Relaxed surfaces of NiPd2Te2 (Ibam)

Miller indices refer to the conventional cell with roughly a = 6.3 Å, b = 11.1 Å, c = 5.2 Å. A slab's termination, or an adsorbate's site, needn't be the most stable one. Unless it was free, the lattice is the bulk crystal's, which may come from another functional.

A (010) slab (6 Ni, 12 Pd and 12 Te atoms), relaxed in r2SCAN+rVV10:
30
Lattice="5.1146 0 0 0 6.318 0 0 0 28.9369" pbc="T T F"
Te 0 1.449 7.062
Te 2.557 4.869 7.062
Pd 2.557 2.345 7.767
Pd 0 3.973 7.767
Ni 1.279 0 8.744
Ni 3.836 0 8.744
Pd 0 2.287 10.046
Pd 2.557 4.031 10.046
Te 2.557 1.371 10.433
Te 0 4.947 10.433
Te 0 1.762 12.819
Te 2.557 4.556 12.819
Pd 2.557 0.842 13.285
Pd 0 5.476 13.285
Ni 1.279 3.159 14.468
Ni 3.836 3.159 14.468
Pd 0 0.842 15.651
Pd 2.557 5.476 15.651
Te 2.557 1.762 16.118
Te 0 4.556 16.118
Te 0 1.371 18.503
Te 2.557 4.947 18.503
Pd 2.557 2.287 18.891
Pd 0 4.031 18.891
Ni 1.279 0 20.193
Ni 3.836 0 20.193
Pd 0 2.345 21.17
Pd 2.557 3.973 21.17
Te 2.557 1.449 21.875
Te 0 4.869 21.875
